Relaxed structures: amorphous Bi50Zr40Ta10 oxide

A learned potential made each cell by melting and quenching, and DFT then relaxed it at 0 K.

A cell of the glass, with its volume free (Bi18O65Ta4Zr14), relaxed in r2SCAN+rVV10:
101
Lattice="11.6324 0 0 0 11.6324 0 0 0 11.6324" pbc="T T T"
O 9.998 2.38 0.134
Ta 0.015 3.36 0.088
O 4.74 0.333 0.289
Bi 7.112 0.11 0.367
O 1.403 4.859 0.393
O 6.46 5.282 0.381
O 7.149 8.444 0.356
O 11.546 10.16 0.767
O 9.361 6.674 0.942
O 2.835 10.151 1.159
O 1.945 7.492 1.305
Zr 11.486 6.426 1.369
Zr 6.075 7.051 1.37
O 0.965 2.496 1.493
O 10.621 4.475 1.611
O 3.691 5.507 1.646
O 3.826 2.611 1.693
Bi 8.939 8.954 1.653
O 6.928 1.729 1.838
Zr 1.153 9.421 2.132
O 8.356 11.092 2.139
Bi 3.726 0.156 2.19
Zr 2.332 3.795 2.226
O 4.568 8.007 2.525
O 11.215 7.996 2.501
O 5.68 10.857 2.564
Ta 3.019 6.833 2.948
O 1.362 5.62 2.968
O 6.365 5.855 2.99
O 7.266 8.181 2.98
Bi 9.916 3.009 3.191
Zr 7.173 0.526 3.512
Bi 5.989 3.766 3.538
O 1.319 10.765 3.617
O 8.13 4.049 3.738
O 2.001 8.229 3.844
Zr 5.71 9.269 3.939
O 2.424 3.391 4.224
O 5.703 1.649 4.58
O 3.59 6.099 4.564
Bi 7.503 6.417 4.636
O 4.043 10.221 4.617
O 8.703 1.28 4.67
O 10.973 4.063 4.661
O 7.099 10.492 4.859
Bi 1.37 4.93 5.305
Bi 2.132 9.738 5.313
O 5.905 7.746 5.399
Bi 3.797 1.324 5.548
O 6.069 4.975 5.497
Bi 9.038 11.305 6.047
Zr 4.598 6.285 6.441
O 11.199 10.025 6.691
Bi 10.065 3.781 6.864
O 4.729 0.083 6.992
O 3.12 5.041 6.954
Bi 10.103 7.92 6.953
O 3.491 8.004 6.967
O 0.542 3.803 7.195
O 3.651 2.372 7.443
Bi 6.127 9.882 7.398
O 1.804 0.304 7.511
O 10.428 0.937 7.472
O 7.555 11.555 7.542
O 0.576 7.458 7.609
O 10.08 5.788 7.715
O 8.108 8.711 7.724
Ta 0.149 11.25 7.967
O 5.432 6.338 8.341
Bi 7.007 2 8.428
Zr 2.26 8.207 8.519
Bi 2.354 3.78 8.561
Zr 3.65 0.576 8.71
O 9.243 3.122 8.783
O 0.904 9.716 9.033
O 10.123 8.075 9.139
O 3.601 10.191 9.098
Zr 11.362 6.346 9.341
O 1.785 6.168 9.438
O 5.47 1.027 9.504
O 6.428 3.862 9.642
O 6.314 9.506 9.559
O 10.878 11.398 9.716
Zr 10.004 1.648 9.844
Zr 7.993 8.421 9.843
Ta 5.791 5.56 10.024
O 7.689 6.412 10.029
O 3.012 1.912 10.14
O 0.302 2.518 10.062
O 8.037 1.232 10.204
O 3.987 4.808 10.383
O 2.776 8.192 10.48
O 10.796 4.917 10.621
Zr 11.149 9.483 10.625
Bi 4.406 9.542 11.016
O 9.168 9.633 11.008
O 0.004 7.476 11.12
O 4.873 7.089 11.24
Bi 4.728 2.482 11.272
Zr 2.836 6.321 11.318
Bi 8.646 4.931 11.568

A cell of the glass, with its volume free (Bi19O66Ta3Zr15), relaxed in r2SCAN+rVV10:
103
Lattice="11.6973 0 0 0 11.6973 0 0 0 11.6973" pbc="T T T"
O 1.441 3.312 0.034
Zr 11.057 3.876 0.024
Bi 3.955 9.36 0.441
Ta 2.547 1.829 0.465
O 8.391 11.553 0.505
O 6.927 9.063 0.927
O 3.614 11.604 0.855
Zr 11.478 0.246 1.039
Zr 6.603 7.046 0.979
Bi 6.063 3.366 1.236
Bi 9.101 9.273 1.214
O 2.219 8.669 1.373
O 7.216 5.149 1.647
O 1.226 1.342 1.93
O 10.88 4.365 1.911
O 6.208 0.333 1.973
O 3.74 2.174 2.026
O 11.603 10.199 2.047
O 8.51 7.314 2.155
O 10.135 1.073 2.339
O 4.578 4.606 2.27
Bi 3.309 6.312 2.541
O 5.309 7.294 2.648
Zr 8.247 0.56 2.716
Zr 4.254 0.252 2.783
O 1.983 4.109 2.794
O 4.375 9.888 2.846
O 7.427 2.697 2.901
O 8.562 10.307 2.996
Bi 8.674 5.467 3.2
Bi 1.536 9.513 3.231
Bi 0.233 3.067 3.302
O 1.105 7.465 3.753
Bi 6.06 8.984 3.818
Zr 3.637 3.549 3.85
O 4.826 1.706 4.283
O 2.841 11.618 4.26
O 7.631 0.745 4.642
O 3.124 5.658 4.603
O 7.56 6.602 4.731
Zr 6.732 2.664 4.847
O 5.399 4.188 4.853
O 0.366 4.478 5.031
O 2.419 2.583 5.314
Zr 1.197 6.322 5.388
O 5.044 8.085 5.512
O 8.22 3.823 5.616
O 5.659 10.679 5.672
Bi 9.121 8.186 5.8
Bi 3.661 0.825 5.953
O 10.708 6.554 5.981
O 10.915 2.076 6.144
Bi 5.908 6.127 6.065
O 8.602 10.454 6.18
Bi 10.438 11.637 6.448
Ta 7.099 11.67 6.548
O 6.129 1.678 6.643
Zr 0.862 3.232 6.642
O 1.347 7.736 6.868
O 7.305 8.061 7.023
O 8.71 1.145 7.123
Zr 9.241 3.114 7.123
O 1.572 5.043 7.328
Zr 5.295 9.206 7.373
O 3.511 10.078 7.652
O 10.874 4.007 7.876
O 4.083 7.527 7.928
O 9.861 8.504 7.896
O 1.931 2.298 8.115
Bi 11.146 6.26 8.121
O 6.495 10.858 8.132
Zr 2.273 8.491 8.432
O 0.967 10.277 8.444
O 10.393 11.531 8.533
O 6.559 5.947 8.616
O 7.949 3.42 8.697
O 9.061 6.092 8.81
O 4.254 4.611 8.934
Zr 7.914 7.911 9.05
Bi 2.227 4.166 9.33
O 5.951 8.468 9.319
Bi 2.423 11.54 9.332
Bi 5.534 2.709 9.377
Zr 10.736 9.714 9.393
Zr 4.865 6.566 9.58
O 0.358 8.182 9.829
Ta 7.915 4.952 9.916
O 2.601 6.746 9.858
O 8.876 9.235 10.209
Bi 9.231 0.819 10.326
O 2.863 9.612 10.281
O 0.014 5.393 10.549
O 6.215 4.296 10.724
O 3.805 2.264 10.76
O 6.765 1.595 10.874
O 7.588 6.709 10.874
O 9.138 4.235 11.127
O 10.705 10.931 11.066
O 1.447 0.525 11.202
O 10.681 1.903 11.425
Bi 1.138 7.017 11.375
O 4.822 6.957 11.608
Bi 6.348 11.335 11.629

A cell of the glass, with its volume free (Bi18O65Ta4Zr14), relaxed in r2SCAN+rVV10:
101
Lattice="11.5577 0 0 0 11.5577 0 0 0 11.5577" pbc="T T T"
Bi 11.006 5.702 0.034
Zr 9.181 9.785 0.011
O 8.859 7.744 0.099
O 3.246 8.899 0.428
O 11.274 10.534 0.629
O 3.693 0.476 0.828
Bi 4.955 10.271 0.93
O 6.444 0.71 1.121
O 0.786 4.49 1.171
O 10.783 2.13 1.338
Zr 1.204 2.351 1.341
O 0.487 7.824 1.326
O 3.294 6.275 1.427
O 3.17 3.175 1.549
Zr 4.895 2.091 1.608
O 9.756 5.188 1.589
O 6.479 3.253 2.135
O 8.813 9.707 2.057
Bi 8.058 1.87 2.322
O 1.343 0.608 2.47
Bi 8.455 7.631 2.47
Bi 10.917 11.437 2.527
Zr 2.622 4.861 2.61
O 4.558 10.226 3.129
Zr 10.929 4.584 3.2
Ta 0.565 7.841 3.194
O 6.337 7.898 3.344
O 1.018 3.278 3.376
O 1.104 5.976 3.403
Bi 4.034 8.161 3.37
O 10.348 6.944 3.473
O 4.602 1.845 3.709
O 11.165 9.521 3.694
O 9.142 3.491 3.824
O 7.191 0.53 3.852
O 2.024 8.895 3.902
O 3.869 4.841 4.094
Bi 1.985 1.363 4.505
O 8.529 8.203 4.685
Bi 8.66 10.638 4.662
O 0.002 0.332 4.955
Bi 5.272 3.504 5.031
Bi 5.327 11.545 4.976
O 10.56 5.146 5.165
Ta 6.58 7.908 5.295
O 7.146 5.964 5.371
O 0.457 7.641 5.397
O 4.683 7.962 5.452
O 6.815 9.92 5.497
Zr 8.712 4.381 5.593
Zr 10.094 7.249 5.621
Zr 0.649 9.756 5.66
O 2.316 11.072 5.911
O 1.097 2.439 6.171
O 9.059 0.554 6.25
O 6.237 1.582 6.265
O 10.277 9.207 6.364
O 3.719 3.135 6.488
Zr 11.001 1.314 6.814
O 9.688 3.079 6.925
O 7.268 3.895 7.05
O 9.173 5.998 7.052
O 7.005 7.889 7.227
O 1.703 8.985 7.391
Zr 7.773 1.758 7.548
Bi 3.014 6.701 7.489
O 0.133 11.085 7.535
O 4.327 10.189 7.611
Ta 2.296 2.973 7.702
Zr 7.016 5.919 7.676
O 1.793 4.852 7.809
Ta 2.562 10.635 7.818
O 4.981 5.82 7.866
O 2.733 1.044 8.179
Bi 10.912 4.495 8.222
Bi 9.621 10.328 8.2
O 0.379 2.585 8.452
O 7.113 11.52 8.468
O 9.712 0.989 8.585
Bi 6.025 9.69 8.933
O 7.383 2.362 9.482
O 3.22 3.086 9.452
Bi 5.303 3.788 9.494
O 7.563 5.751 9.554
O 2.811 7.1 9.572
O 2.318 10.714 9.795
O 10.513 9.509 9.979
O 5.053 11.228 10.199
Zr 3.298 1.052 10.336
O 10.349 3.986 10.282
Bi 10.615 1.703 10.548
Zr 6.944 0.726 10.59
O 7.453 10.144 10.661
O 5.123 2.168 10.968
O 5.04 5.227 11.02
Bi 1.111 9.262 11.041
O 1.497 1.62 11.065
Zr 3.899 7.018 11.239
O 5.756 7.818 11.192
O 8.865 0.55 11.415
Bi 7.107 6.186 11.512

A cell of the glass, with its volume free (Bi17O63Ta3Zr15), relaxed in r2SCAN+rVV10:
98
Lattice="11.4461 0 0 0 11.4461 0 0 0 11.4461" pbc="T T T"
O 6.804 6.989 0.011
O 4.397 8.917 0.014
O 9.213 0.788 0.067
O 1.53 1.794 0.119
O 1.267 4.682 0.45
O 10.077 9.538 0.398
O 7.037 2.642 0.47
Bi 3.369 4.414 0.504
O 7.541 10.229 0.584
Zr 5.534 10.566 0.581
O 10.326 5.691 0.954
Zr 5.18 7.251 1.079
Bi 11.217 3.013 1.263
Bi 9.075 7.689 1.273
O 5.448 5.169 1.704
Zr 0.328 9.647 1.69
Bi 7.759 4.217 1.787
O 2.042 8.11 1.776
Zr 8.833 11.193 1.857
Zr 0.797 6.232 1.986
Bi 2.977 1.143 2.1
O 6.028 8.87 2.091
O 5.223 0.215 2.24
O 10.958 7.811 2.319
O 10.823 11.393 2.258
O 2.844 5.107 2.433
O 9.385 2.886 2.575
O 1.932 10.768 2.594
O 0.927 2.02 2.784
O 0.177 4.548 2.935
O 8.824 9.374 2.9
O 7.827 0.897 3.117
O 4.383 2.757 3.224
O 4.603 7.277 3.238
O 7.629 6.737 3.467
O 6.935 3.462 3.593
Zr 5.944 1.509 3.674
Bi 4.638 4.895 3.681
Ta 6.343 8.073 3.879
Bi 2.574 8.732 3.873
O 0.322 9.652 3.993
Zr 0.487 0.356 4.145
O 1.526 6.886 4.177
Bi 1.377 3.554 4.372
O 2.391 1.077 4.476
Zr 9.013 2.302 4.48
O 9.87 0.307 4.82
O 6.785 9.62 4.843
Bi 9.7 9.474 4.854
O 5.016 0.383 5.119
O 11.161 2.372 5.129
O 9.089 4.41 5.071
O 7.184 1.668 5.506
O 5.959 7.01 5.463
Zr 7.721 5.831 5.561
O 0.362 4.951 5.695
O 8.841 7.478 5.887
Zr 1.141 6.723 6.252
O 2.309 8.633 6.334
O 1.043 11.145 6.297
Bi 3.243 0.688 6.482
O 6.383 4.339 6.452
O 11.259 8.336 6.528
Bi 6.312 10.896 6.544
O 8.95 2.671 6.868
Zr 10.313 4.376 6.895
O 4.333 10.232 7.058
Ta 7.032 2.786 7.165
O 2.778 6.207 7.218
O 8.612 5.53 7.501
Bi 10.596 1.174 7.6
O 5.581 1.558 7.618
Bi 3.9 8.014 7.603
Zr 0.833 9.707 7.716
O 11.142 6.144 7.831
Zr 9.619 7.593 7.794
O 11.22 3.11 8.168
O 7.652 8.172 8.488
O 10.354 9.387 8.548
O 3.167 0.912 8.881
O 8.864 0.912 8.983
O 2.313 8.803 9.003
O 0.553 11.387 8.973
O 7.168 3.064 9.077
Bi 7.294 6.323 9.445
Bi 4.922 1.715 9.802
O 9.328 6.803 9.918
Bi 8.819 10.315 10.08
O 6.371 0.283 10.343
Bi 11.041 5.45 10.35
Zr 1.945 0.325 10.399
Ta 8.258 2.164 10.501
O 9.415 3.544 10.696
Zr 2.4 8.235 11.031
O 0.768 7.146 11.158
O 3.872 0.268 11.347
O 3.635 6.448 11.296
O 1.464 10.023 11.411

A cell of the glass, with its volume free (Bi18O65Ta4Zr14), relaxed in r2SCAN+rVV10:
101
Lattice="11.6093 0 0 0 11.6093 0 0 0 11.6093" pbc="T T T"
Bi 11.17 4.703 0.007
Zr 5.197 1.034 0.09
Bi 9.065 7.598 0.201
Zr 2.667 10.188 0.257
O 3.063 0.683 0.433
Zr 2.428 2.692 0.352
Bi 7.317 4.279 0.392
O 9.396 3.549 0.496
O 6.84 8.826 0.475
O 4.48 6.469 0.762
O 9.724 9.774 0.804
O 0.278 2.843 0.875
O 9.361 0.748 1.056
O 0.967 10.714 1.367
Zr 2.549 7.249 1.631
O 10.115 6.197 1.687
Bi 8.036 10.832 1.698
O 7.369 6.191 1.758
O 3.379 9.178 1.825
Bi 5.846 7.642 1.94
O 5.755 1.447 2.024
O 1.59 5.467 2.04
Bi 10.103 2.423 2.22
O 0.763 7.976 2.186
O 2.852 3.042 2.25
O 7.902 3.493 2.704
Zr 11.57 6.34 3.105
O 5.023 4.414 3.321
O 3.563 6.753 3.343
Bi 0.17 10.069 3.365
Zr 2.962 4.666 3.537
Zr 6.108 2.733 3.586
O 10.552 4.435 3.57
Bi 8.498 5.447 3.586
Bi 2.706 1.126 3.671
O 9.075 10.229 3.829
O 0.674 0.523 3.946
Bi 3.827 9.259 4.238
O 7.57 7.727 4.402
O 1.205 5.43 4.619
O 10.964 7.539 4.626
O 1.762 9.19 4.581
O 2.216 2.979 4.753
O 4.6 2.116 4.934
O 7.171 1.747 5.123
O 7.042 4.513 5.143
Ta 8.108 9.339 5.123
O 3.784 11.198 5.102
Bi 5.453 6.147 5.193
O 6.506 10.234 5.251
Bi 0.031 3.64 5.43
O 3.699 5.047 5.618
O 4.049 8.048 6.019
Bi 0.856 7.19 6.099
Bi 5.423 0.392 6.252
Zr 3.491 3.223 6.519
Zr 7.552 3.107 6.602
O 11.112 5.478 6.621
O 9.573 3.33 6.759
O 8.96 9.293 6.844
O 3.287 1.279 7.15
O 5.467 3.342 7.168
O 1.465 3.566 7.224
O 5.898 6.793 7.358
Ta 4.525 8.234 7.835
O 11.494 8.421 7.888
O 7.795 4.66 8.097
Zr 9.859 4.88 8.065
O 9.143 6.798 8.125
O 4.997 9.972 8.138
O 7.174 1.959 8.253
O 2.81 8.078 8.504
Ta 9.673 8.737 8.539
O 3.518 3.927 8.684
O 7.277 10.903 8.901
Bi 2.828 0.445 8.977
O 1.312 5.964 9.031
Zr 7.207 6.416 9.009
Ta 1.567 4.043 9.066
Zr 5.495 3.068 9.219
O 11.142 3.969 9.425
O 4.726 1.169 9.526
O 10.005 10.308 9.49
Zr 1.025 7.98 9.637
O 7.974 8.354 9.646
O 5.411 7.747 9.65
Bi 8.241 0.912 9.788
O 1.738 2.15 9.835
O 5.873 5.016 9.979
Zr 6.285 9.747 10.143
O 10.701 7.736 10.268
Bi 3.932 6.069 10.355
O 1.222 9.98 10.356
O 8.42 5.69 10.638
O 6.794 2.312 10.779
O 2.041 4.482 10.998
O 4.539 10.491 11.036
O 4.367 2.949 11.341
O 2.357 7.81 11.25
Bi 11.06 11.133 11.36
O 6.978 11.417 11.394

A cell of the glass, with its volume free (Bi18O65Ta4Zr14), relaxed in r2SCAN+rVV10:
101
Lattice="11.4298 0 0 0 11.4298 0 0 0 11.4298" pbc="T T T"
Bi 2.484 7.371 0.147
O 2.458 11.293 0.111
O 4.411 2.587 0.186
O 8.203 4.108 0.222
Zr 10.084 8.578 0.212
Bi 11.2 1.05 0.409
O 2.491 4.993 0.469
O 9.25 10.43 0.585
O 5.369 10.648 0.856
Ta 0.748 4.246 1.1
Bi 6.394 7.297 1.103
O 5.197 4.683 1.309
O 10.534 3.149 1.416
Zr 7.276 10.91 1.424
O 7.09 1.799 1.452
O 4.379 7.841 1.687
Bi 3.447 10.624 1.828
Zr 8.596 3.198 2.097
O 10.377 8.068 2.089
Zr 5.313 2.789 2.184
O 0.326 5.628 2.305
O 7.358 8.913 2.257
O 4.158 1.117 2.504
O 1.54 3.161 2.466
O 1.499 0.32 2.91
Bi 3.911 6.011 2.966
O 9.051 4.895 3.174
O 9.218 1.688 3.366
O 6.874 3.534 3.396
O 6.969 11.212 3.433
O 5.941 6.5 3.455
Zr 10.368 6.636 3.496
Zr 2.616 1.94 3.657
O 4.064 3.492 3.666
Bi 0.383 10.297 4.071
Bi 10.939 3.249 4.428
Zr 7.262 5.29 4.43
O 8.481 7.111 4.355
Bi 7.304 8.946 4.413
Bi 7.988 0.899 4.949
O 3.102 6.605 4.948
O 11.272 7.86 4.92
O 2.108 9.309 4.882
O 8.955 10.303 4.994
O 10.919 5.285 5.103
O 3.135 0.607 5.154
O 1.478 2.666 5.293
O 5.765 5.104 5.834
Bi 3.934 10.162 5.878
O 0.345 11.366 5.921
O 9.85 2.584 6.14
Bi 3.538 4.751 6.12
Zr 1.546 7.587 6.083
O 5.752 0.136 6.294
O 8.191 4.991 6.284
Zr 1.727 1.229 6.746
Bi 9.874 6.149 6.853
O 1.626 5.753 7.039
Bi 9.977 9.813 7.011
O 8.561 8.14 7.131
O 3.404 2.481 7.22
O 6.231 2.79 7.155
O 3.204 8.282 7.312
Ta 4.984 1.442 7.405
O 0.465 8.581 7.581
O 3.209 11.294 7.608
Zr 6.63 4.719 7.738
O 9.283 0.516 7.949
O 4.527 5.669 7.941
O 0.582 2.15 8.145
Zr 9.978 2.418 8.091
O 10.402 4.615 8.443
O 5.739 8.073 8.644
O 7.457 10.133 8.73
O 8.241 3.467 8.843
O 7.918 6.043 8.75
Ta 4.016 7.353 8.756
Bi 1.228 4.762 9.023
Zr 7.85 8.106 9.116
O 5.243 1.164 9.226
Bi 1.346 9.752 9.356
O 2.16 6.691 9.526
O 9.653 9.151 9.538
O 3.212 3.801 9.625
O 5.894 4.318 9.787
Zr 9.013 11.112 9.82
Bi 5.594 10.272 9.976
O 11.246 11.218 10.021
O 3.441 8.784 10.139
Zr 9.219 5.073 10.196
Bi 2.919 1.641 10.275
O 9.525 1.71 10.431
Bi 7.112 2.426 10.488
O 4.486 6.467 10.677
O 7.261 0.12 10.825
Ta 4.383 4.541 10.917
O 8.991 7.016 10.864
O 11.159 5.068 10.964
O 0.576 8.617 11.047
O 6.897 8.774 10.983
O 1.153 2.589 11.192
